Relaxed surfaces of ScHf6N (C2/c)

Miller indices refer to the conventional cell with roughly a = 10.7 Å, b = 5.6 Å, c = 11.0 Å, beta = 100.3°. A slab's termination, or an adsorbate's site, needn't be the most stable one. Unless it was free, the lattice is the bulk crystal's, which may come from another functional.

A (312) slab (60 Hf, 10 N and 10 Sc atoms), relaxed in r2SCAN with the first 32 atoms held:
80
Lattice="9.9187 0 0 -1.6021 13.2412 0 0 0 26.275" pbc="T T F"
N 4.959 0 11.413
Hf 3.784 1.605 12.411
Hf 8.968 5.394 12.444
Hf 1.671 7.293 12.408
Sc 4.295 9.211 12.431
Hf 6.389 3.568 12.461
Hf 6.895 11.12 12.467
Hf -0.456 12.999 12.459
N 6.776 5.753 12.64
Hf 6.657 0.385 12.814
Sc 9.257 2.294 12.849
Hf 4.584 6.112 12.836
Hf 7.163 7.937 12.819
Hf 2.487 11.747 12.821
Hf 1.963 4.212 12.873
Hf -0.151 9.9 12.87
N -1.326 11.505 13.867
Hf 1.706 1.832 14.915
Hf 4.285 3.658 14.898
Hf 6.906 5.557 14.862
Sc -0.388 7.475 14.885
Hf 2.212 9.384 14.921
Hf 4.779 11.263 14.913
Hf 7.418 13.11 14.865
N 2.093 4.017 15.094
Sc 4.574 0.558 15.303
Hf 7.198 2.476 15.327
Hf -0.099 4.376 15.29
Hf 2.48 6.201 15.273
Hf 5.085 8.164 15.324
Hf 7.723 10.011 15.275
Hf 0.371 11.89 15.268
Sc 3.693 12.687 7.504
Hf 0.649 3.154 7.649
Hf 3.303 5.089 7.61
Hf 7.997 1.342 7.656
Hf 5.832 7.081 7.674
Hf 8.376 8.892 7.665
N 6.206 9.247 7.65
Hf 1.138 10.692 7.666
Sc 8.68 5.806 7.9
Hf 0.884 0.162 8.003
Hf 1.469 7.742 8.027
Hf 4.057 9.613 8.037
Hf 6.551 11.408 8.013
Hf 3.475 2.062 8.1
Hf 6.029 3.903 8.077
N 9.63 1.743 9.002
Hf 1.19 5.279 9.94
Hf 5.845 1.479 9.98
Hf 8.46 3.366 9.952
Hf 3.742 7.089 9.973
Hf 6.362 9.051 10.016
Sc -0.932 10.93 9.951
Hf 1.676 12.832 9.98
N 1.537 7.481 10.195
Hf 8.764 0.227 10.375
Hf 1.405 2.113 10.388
Sc 4.024 4.042 10.425
Hf 6.656 5.972 10.427
Hf -0.659 7.84 10.375
Hf 1.939 9.677 10.394
Hf 4.528 11.64 10.407
N 3.919 9.768 16.282
Hf 7.005 0.109 17.261
Hf 9.514 1.896 17.254
Hf 2.229 3.685 17.266
Hf 7.387 7.628 17.287
Hf 0.178 9.556 17.296
Hf 2.771 11.352 17.291
Sc 4.831 5.662 17.371
Hf 2.502 0.753 17.614
Hf 5.166 2.579 17.631
Hf 7.723 4.409 17.607
Hf 3.063 8.33 17.622
Hf 5.559 10.191 17.626
N 7.353 2.271 17.66
Hf 0.496 6.231 17.779
Sc 8.238 12.098 17.77
N -0.647 7.821 17.978

A (22-1) slab (60 Hf, 10 N and 10 Sc atoms), relaxed in r2SCAN with the first 32 atoms held:
80
Lattice="6.0371 0 0 0.0232 21.8472 0 0 0 26.2368" pbc="T T F"
Hf 0.232 5.837 10.924
Hf 4.572 21.403 10.936
Sc 5.387 2.703 10.971
Hf 1.087 8.986 10.955
Hf 1.942 12.028 10.957
Hf 2.832 15.22 10.96
Hf 3.684 18.263 10.967
N 0.012 10.924 11.165
Hf 1.489 0.444 11.395
Hf 2.376 3.584 11.363
Hf 3.228 6.627 11.371
Hf 4.118 9.819 11.373
Hf 4.973 12.861 11.376
Hf 5.828 16.01 11.406
Sc 0.673 19.145 11.36
N 3.904 16.563 12.387
Hf 3.667 1.46 13.401
Hf 4.556 4.653 13.403
Hf 5.409 7.695 13.411
Hf 0.259 10.835 13.379
Sc 1.098 13.982 13.414
Hf 1.98 17.117 13.368
Hf 2.835 20.266 13.398
N 1.736 0.356 13.609
Hf 0.661 2.293 13.819
Hf 1.516 5.442 13.85
Sc 2.397 8.577 13.803
Hf 3.236 11.723 13.838
Hf 4.124 14.863 13.807
Hf 4.976 17.906 13.815
Hf 5.866 21.098 13.817
N 5.629 5.995 14.831
N 0.174 15.909 8.217
Sc 3.665 13.221 8.546
Hf 4.356 16.503 8.491
Hf 0.151 0.752 8.614
Hf 1.152 3.922 8.593
Hf 1.984 6.978 8.639
Hf 5.329 19.612 8.6
N 4.279 21.496 8.597
Hf 2.851 10.142 8.669
Sc 4.928 7.841 8.915
Hf 3.172 1.555 8.992
Hf 4.048 4.717 9.008
Hf 5.798 11.019 9.014
Hf 0.666 14.114 9.019
Hf 1.458 17.295 8.993
Hf 2.331 20.461 8.999
N 2.153 5.277 9.966
Hf 2.006 0.264 15.816
Hf 3.692 6.518 15.821
Hf 5.396 12.766 15.839
Hf 0.253 15.938 15.849
Hf 1.124 18.994 15.841
Sc 2.832 3.385 15.851
Hf 4.569 9.701 15.865
N 3.484 11.656 16.043
Hf 4.972 1.15 16.244
Hf 5.83 4.297 16.274
Hf 0.604 7.329 16.298
Hf 1.545 10.55 16.292
Hf 2.361 13.578 16.318
Hf 3.258 16.715 16.303
Sc 4.124 19.869 16.3
N 1.334 17.291 17.248
Hf 2.918 8.353 18.116
Hf 1.128 2.106 18.227
Hf 2.022 5.348 18.17
Hf 3.724 11.518 18.198
Hf 5.482 17.849 18.209
Hf 0.316 21.017 18.218
Sc 4.602 14.722 18.312
N 5.24 1.08 18.606
Hf 4.158 2.992 18.598
Hf 4.933 6.112 18.619
Hf 0.619 12.41 18.557
Hf 1.497 15.595 18.589
Hf 2.333 18.648 18.621
Hf 3.341 21.837 18.603
Sc 5.869 9.272 18.741

A (11-4) slab (60 Hf, 10 N and 10 Sc atoms), relaxed in r2SCAN with the first 32 atoms held:
80
Lattice="6.0371 0 0 0.0906 21.737 0 0 0 26.2939" pbc="T T F"
Hf 3.284 10.937 10.942
Hf 5.843 1.624 10.954
Hf 4.961 4.739 10.976
Hf 4.133 7.788 11.017
Hf 2.423 14.04 11.014
Hf 1.571 17.105 11.008
Sc 0.74 20.222 10.975
N 0.499 15.153 11.184
Hf 2.812 0.781 11.35
Hf 1.984 3.83 11.392
Hf 1.102 6.945 11.414
Sc 0.258 10.084 11.393
Hf 5.464 13.201 11.36
Hf 4.612 16.266 11.354
Hf 3.752 19.369 11.426
N 5.209 6.427 12.412
Sc 4.122 2.77 13.431
Hf 3.278 5.909 13.409
Hf 2.396 9.024 13.432
Hf 0.719 15.221 13.398
Hf 1.568 12.073 13.473
Hf 5.896 18.324 13.47
Hf 5.044 21.39 13.464
N 3.972 19.438 13.64
Hf 0.247 5.066 13.806
Hf 5.456 8.115 13.848
Sc 3.73 14.369 13.849
Hf 2.899 17.486 13.816
Hf 2.047 20.551 13.81
Hf 1.096 1.917 13.882
Hf 4.574 11.23 13.87
N 2.644 10.712 14.868
N 4.092 19.53 8.245
Sc 3.305 15.857 8.543
Hf 2.235 18.979 8.521
Hf 1.469 0.521 8.621
Hf 5.885 6.694 8.634
Hf 4.959 9.753 8.644
N 3.054 10.859 8.603
Hf 0.673 3.518 8.666
Hf 4.155 12.767 8.667
Sc 2.802 5.807 8.932
Hf 3.646 2.63 9
Hf 1.948 8.971 9.022
Hf 1.124 11.91 8.965
Hf 0.248 15.075 9.026
Hf 5.382 18.164 9.018
Hf 4.62 21.366 8.975
N 1.727 2.147 9.984
Hf 2.396 3.952 15.896
Sc 1.569 7.038 15.862
Hf 0.703 10.195 15.873
Hf 5.861 13.292 15.904
Hf 5.071 16.378 15.93
Hf 4.206 19.518 15.852
Hf 3.249 0.87 15.953
N 1.32 2.001 16.083
Hf 0.224 0.042 16.317
Hf 5.407 3.094 16.312
Hf 4.588 6.201 16.284
Hf 3.669 9.343 16.305
Hf 2.043 15.51 16.319
Sc 1.133 18.645 16.322
Hf 2.873 12.352 16.377
N 0.111 14.994 17.299
Hf 1.547 2.064 18.229
Hf 5.9 8.154 18.238
Hf 3.423 17.572 18.211
Hf 0.697 5.225 18.311
Hf 4.212 14.542 18.265
Hf 2.537 20.664 18.254
Sc 5.053 11.33 18.375
Hf 3.705 4.361 18.598
Hf 2.894 7.357 18.624
Hf 1.133 13.631 18.628
Hf 5.45 19.806 18.609
N 4.8 6.266 18.651
Hf 1.956 10.427 18.658
Hf 0.336 16.66 18.674
Sc 4.503 1.179 18.791

A (001) slab (24 Hf, 4 N and 4 Sc atoms), relaxed in r2SCAN:
32
Lattice="5.5648 0 0 0 10.7154 0 0 0 25.8097" pbc="T T F"
Sc 0.29 1.184 7.596
Hf 5.141 4.281 8.425
Hf 2.533 9.717 8.484
Hf 3.225 1.944 9.096
Hf 0.306 7.413 9.152
Hf 2.344 4.905 9.771
Hf 5.087 10.235 9.929
N 4.177 3.654 10.172
N 1.406 8.983 10.161
Hf 0.446 2.402 10.567
Hf 3.25 7.777 10.667
Hf 5.152 5.349 11.282
Hf 2.311 10.687 11.357
Hf 3.246 2.939 12.051
Hf 0.488 8.256 12.1
Sc 5.116 0.503 12.92
Sc 2.334 5.827 12.889
Hf 3.27 8.788 13.71
Hf 0.463 3.391 13.759
Hf 2.37 0.98 14.528
Hf 5.093 6.357 14.453
Hf 0.468 9.267 15.142
Hf 3.229 3.927 15.243
N 1.395 2.675 15.638
N 4.188 8.062 15.648
Hf 2.305 6.809 15.881
Hf 5.126 1.425 16.039
Hf 0.442 4.386 16.714
Hf 3.089 9.632 16.658
Hf 5.315 7.327 17.326
Hf 2.358 2.049 17.384
Sc 3.072 5.145 18.213

A (20-1) slab (48 Hf, 8 N and 8 Sc atoms), relaxed in r2SCAN:
64
Lattice="11.1296 0 0 2.7824 11.3361 0 0 0 25.2178" pbc="T T F"
N 9.739 0.832 7.925
Sc 8.762 8.946 8.728
Hf 0.456 0.839 8.786
Hf 8.808 2.43 8.766
Hf 6.057 4.116 8.817
Hf 11.659 4.131 8.822
Hf 8.765 5.641 8.842
Hf 6.047 7.184 8.828
Sc 3.241 8.899 8.768
Hf 11.579 10.617 8.809
Hf 5.992 0.852 8.905
Hf 3.224 2.406 8.904
Hf 3.209 5.62 8.855
Hf 11.627 7.197 8.859
Hf 6.04 10.642 8.897
N 1.405 5.657 10.111
N 6.964 5.658 10.09
Hf 7.881 7.297 11.244
Hf 5.11 8.966 11.247
Hf 2.315 0.778 11.332
Hf 7.841 0.802 11.311
Sc 5.087 2.439 11.305
Sc 10.663 2.439 11.275
Hf 2.324 4.069 11.322
Hf 7.879 4.086 11.306
Hf 5.133 5.708 11.311
Hf 10.689 5.686 11.307
Hf 2.325 7.271 11.279
Hf 10.654 8.952 11.279
Hf 7.942 10.542 11.269
Hf 13.506 10.509 11.268
N 4.179 10.521 12.608
N 9.733 10.537 12.61
Hf 0.476 0.771 13.939
Hf 8.805 2.451 13.938
Hf 5.996 4.014 13.906
Hf 11.57 4.036 13.91
Hf 3.251 5.636 13.912
Hf 8.806 5.654 13.896
Sc 6.042 7.283 13.913
Sc 11.597 7.284 13.943
Hf 3.289 8.92 13.907
Hf 8.815 8.945 13.886
Hf 5.97 10.517 13.949
Hf 11.535 10.55 13.95
Hf 6.02 0.756 13.971
Hf 3.248 2.425 13.973
N 4.165 4.065 15.128
N 9.725 4.065 15.106
Hf 7.906 7.317 16.314
Hf 5.138 8.87 16.313
Hf 7.872 10.417 16.321
Hf 5.083 2.538 16.39
Hf 10.632 2.525 16.358
Hf 2.365 4.081 16.376
Hf 7.92 4.102 16.363
Hf 5.072 5.607 16.401
Hf 10.6 5.591 16.396
Hf 10.673 8.883 16.432
Hf 13.462 10.441 16.408
Sc 2.368 0.777 16.49
Sc 7.889 0.824 16.45
Hf 2.322 7.293 16.451
N 12.521 8.89 17.293

A (11-1) slab (36 Hf, 6 N and 6 Sc atoms), relaxed in r2SCAN with the first 16 atoms held:
48
Lattice="6.0371 0 0 1.7478 11.541 0 0 0 28.4418" pbc="T T F"
Hf 6.296 11.058 12.126
Hf 1.489 0.483 12.386
Hf 5.409 7.996 12.821
Sc 2.397 8.941 13.018
Hf 4.556 5.021 13.458
Hf 1.516 5.887 13.727
Hf 3.667 1.901 14.132
Hf 0.661 2.803 14.364
N 1.736 0.865 14.569
N 5.629 6.635 14.569
Hf 4.559 10.468 14.773
Hf 7.591 11.37 15.006
Hf 3.704 7.384 15.41
Hf 6.701 8.25 15.68
Sc 2.823 4.33 16.119
Hf 5.848 5.275 16.316
Hf 2.822 9.41 7.734
Hf 5.794 10.285 7.912
Hf 1.98 6.321 8.308
Sc 4.913 7.24 8.381
Hf 1.166 3.321 8.888
Hf 4.049 4.178 9.12
Hf 0.187 0.111 9.514
Hf 3.183 1.093 9.778
N 2.158 4.913 9.956
N 6.029 10.656 9.966
Hf 7.16 8.702 10.147
Hf 4.106 9.638 10.421
Hf 6.261 5.653 10.768
Hf 3.237 6.515 11.054
Sc 5.421 2.595 11.44
Hf 2.383 3.529 11.684
Hf 1.985 1.265 16.753
Hf 4.956 2.185 16.998
Hf 2.824 9.749 17.435
Sc 5.836 10.704 17.695
Hf 1.966 6.74 18.079
Hf 4.998 7.631 18.313
Hf 1.066 3.575 18.758
Hf 4.187 4.575 19.022
N 3.068 8.377 19.123
Hf 0.276 0.673 19.349
N 5.204 2.585 19.305
Hf 3.303 1.558 19.547
Hf 7.215 9.092 19.993
Hf 4.084 9.974 20.214
Sc 6.304 6.192 20.665
Hf 3.298 7.047 20.751

A (11-2) slab (36 Hf, 6 N and 6 Sc atoms), relaxed in r2SCAN with the first 21 atoms held:
48
Lattice="6.0371 0 0 -0.817 14.054 0 0 0 26.9794" pbc="T T F"
Hf -0.573 11.449 11.329
Hf 2.423 12.355 11.298
Hf 2.396 6.811 11.811
N 0.499 13.339 11.847
Hf 5.456 5.814 11.882
Hf 5.429 0.269 12.395
Hf 2.388 1.175 12.364
Hf 1.568 9.653 12.915
Hf 4.574 8.724 12.992
Sc 1.557 4.108 13.422
Hf 4.569 3.151 13.547
N 2.644 7.89 13.746
Hf 0.719 12.629 13.944
Sc 3.73 11.673 14.07
Hf 0.713 7.056 14.499
Hf 3.719 6.128 14.577
Hf 3.716 0.551 15.128
Hf 0.676 1.457 15.097
N 4.788 2.441 15.645
Hf -0.169 9.967 15.609
Hf 2.891 8.97 15.681
Hf 2.056 8.368 7.717
Hf 4.962 9.171 7.69
N 3.077 10.236 8.015
Hf 1.11 11.071 8.658
Hf 4.139 12.005 8.689
Hf 4.095 6.529 9.178
Hf 1.074 5.629 9.266
Sc 4.146 0.928 9.625
N 5.213 4.722 9.831
Hf 0.277 13.998 9.796
Hf 3.272 9.466 10.24
Sc 0.294 8.471 10.305
Hf 3.3 3.97 10.678
Hf 0.201 2.964 10.757
Hf -0.157 4.349 16.059
Hf 2.884 3.428 16.17
Hf 2.048 11.901 16.727
Hf 5.043 12.877 16.686
Hf 1.962 6.349 17.223
Sc 5.059 7.277 17.259
N 0.124 11.096 17.467
Hf 4.987 1.685 17.643
Sc 2.028 0.788 17.897
Hf 4.231 10.327 18.231
Hf 1.176 9.338 18.26
Hf 3.351 12.992 19.178
Hf 0.378 12.115 19.309

A (110) slab (36 Hf, 6 N and 6 Sc atoms), relaxed in r2SCAN with the first 19 atoms held:
48
Lattice="6.0371 0 0 -1.7246 10.8467 0 0 0 29.639" pbc="T T F"
Hf 3.228 6.41 12.296
Hf 1.087 8.803 12.422
Hf 4.118 9.52 13.017
Hf 3.667 0.919 13.109
N 0.012 10.643 13.063
Hf 0.661 1.636 13.705
Hf 4.556 4.029 13.831
Hf 1.516 4.697 14.444
Hf -0.628 6.991 14.524
Sc 2.397 7.762 15.105
Hf 0.259 10.058 15.2
N -0.408 5.016 15.524
Hf 3.236 10.82 15.848
Sc 2.823 2.269 15.943
Hf -0.189 3.04 16.524
Hf 3.704 5.334 16.604
Hf 0.664 6.002 17.217
Hf 4.559 8.395 17.343
Hf 1.553 9.112 17.939
Hf 3.582 9.212 7.696
N 4.337 0.22 8.054
Hf 0.65 10.088 8.201
Hf 0.197 1.277 8.255
Hf 3.232 2.008 8.869
Hf 1.177 4.422 8.974
Hf 4.049 5.157 9.51
Hf 1.947 7.475 9.659
Sc -1.085 8.15 10.21
Hf 2.813 10.475 10.337
N 2.166 5.439 10.588
Hf 1.492 0.381 10.937
Sc 5.435 2.695 10.956
Hf 2.408 3.438 11.587
Hf 0.23 5.723 11.667
Hf 1.091 0.507 18.03
N 3.49 10.245 17.995
Hf 4.091 1.188 18.691
Hf 1.997 3.613 18.734
Hf 5.024 4.264 19.351
Hf 2.861 6.608 19.353
Sc -0.131 7.299 20.077
Hf 3.743 9.568 20.071
N 3.079 4.636 20.384
Hf 0.649 10.401 20.593
Sc 0.35 1.845 20.843
Hf 3.297 2.7 21.37
Hf 1.134 4.738 21.427
Hf 4.048 5.697 21.897

A (11-1) slab (72 Hf, 12 N and 12 Sc atoms), relaxed in r2SCAN:
96
Lattice="6.0371 0 0 -2.5416 23.0819 0 0 0 29.1375" pbc="T T F"
Hf -1.465 20.941 7.742
Hf 1.505 21.81 7.908
Hf 3.736 17.857 8.324
Hf 1.902 6.237 8.38
Sc 0.629 18.772 8.393
Sc 4.933 7.092 8.473
Hf 1.116 3.323 8.908
Hf 2.921 14.848 8.912
Hf 4.025 4.208 9.121
Hf -0.233 15.703 9.15
Hf 0.184 0.108 9.506
Hf 1.909 11.73 9.585
Hf 3.173 1.085 9.757
N 0.01 10.704 9.826
Hf -1.095 12.623 9.794
N 2.138 4.906 10.008
N 3.914 16.45 9.977
N 1.735 22.197 9.959
Hf 1.024 8.71 10.094
Hf 2.871 20.243 10.153
Hf 4.148 9.706 10.358
Hf -0.185 21.181 10.428
Hf 0.206 5.64 10.823
Hf 1.98 17.198 10.783
Hf 3.243 6.532 11.058
Hf -1.05 18.06 11.07
Sc 5.41 2.589 11.438
Sc 1.14 14.119 11.442
Hf 2.385 3.528 11.689
Hf 4.142 15.069 11.703
Hf 0.264 11.089 12.133
Hf 2.003 22.635 12.106
Hf 1.49 0.496 12.381
Hf 3.23 12.001 12.382
Hf -0.639 8.001 12.795
Hf 1.118 19.536 12.838
Sc 2.376 8.945 12.976
Sc -1.912 20.492 13.033
Hf 4.557 5.027 13.479
Hf 0.273 16.56 13.462
Hf 3.268 17.426 13.726
Hf 1.516 5.882 13.752
Hf 3.664 1.911 14.145
Hf -0.622 13.421 14.134
Hf 0.648 2.813 14.346
Hf 2.408 14.33 14.363
N 1.732 0.881 14.566
N -0.408 6.635 14.569
N 3.489 12.39 14.572
N 1.339 18.176 14.569
Hf 4.572 10.458 14.792
Hf 0.27 22.023 14.775
Hf 1.556 11.36 14.993
Hf 3.301 22.932 15.003
Hf 3.704 7.389 15.385
Hf -0.59 18.926 15.411
Hf 0.663 8.244 15.659
Hf 2.405 19.793 15.675
Sc -1.446 15.86 16.104
Sc 2.844 4.326 16.162
Hf -0.178 5.27 16.343
Hf 1.56 16.817 16.3
Hf 1.99 1.27 16.756
Hf 3.73 12.775 16.756
Hf 4.957 2.182 17.004
Hf 0.676 13.717 17.032
Hf 2.835 9.743 17.449
Hf -1.464 21.284 17.434
Sc -0.19 10.682 17.699
Sc 1.538 22.234 17.695
Hf 1.978 6.739 18.08
Hf 3.729 18.293 18.067
Hf 5.014 7.631 18.314
Hf 0.698 19.155 18.354
Hf 2.864 15.172 18.709
Hf 1.072 3.565 18.78
Hf 4.196 4.561 19.044
Hf -0.192 16.11 18.984
N 3.082 8.365 19.129
N 0.943 14.156 19.179
N -1.235 19.902 19.161
Hf 0.278 0.648 19.344
N 5.21 2.567 19.312
Hf 2.047 12.186 19.381
Hf 3.311 1.541 19.553
Hf -1.001 13.163 19.632
Hf 1.195 9.063 20.016
Hf 2.911 20.649 19.988
Hf 4.104 9.948 20.23
Hf -0.242 21.505 20.226
Sc 0.287 6.179 20.664
Sc 2.05 17.581 20.744
Hf 3.319 7.034 20.758
Hf -1.058 18.496 20.814
Hf 1.174 14.543 21.229
Hf 4.143 15.412 21.396
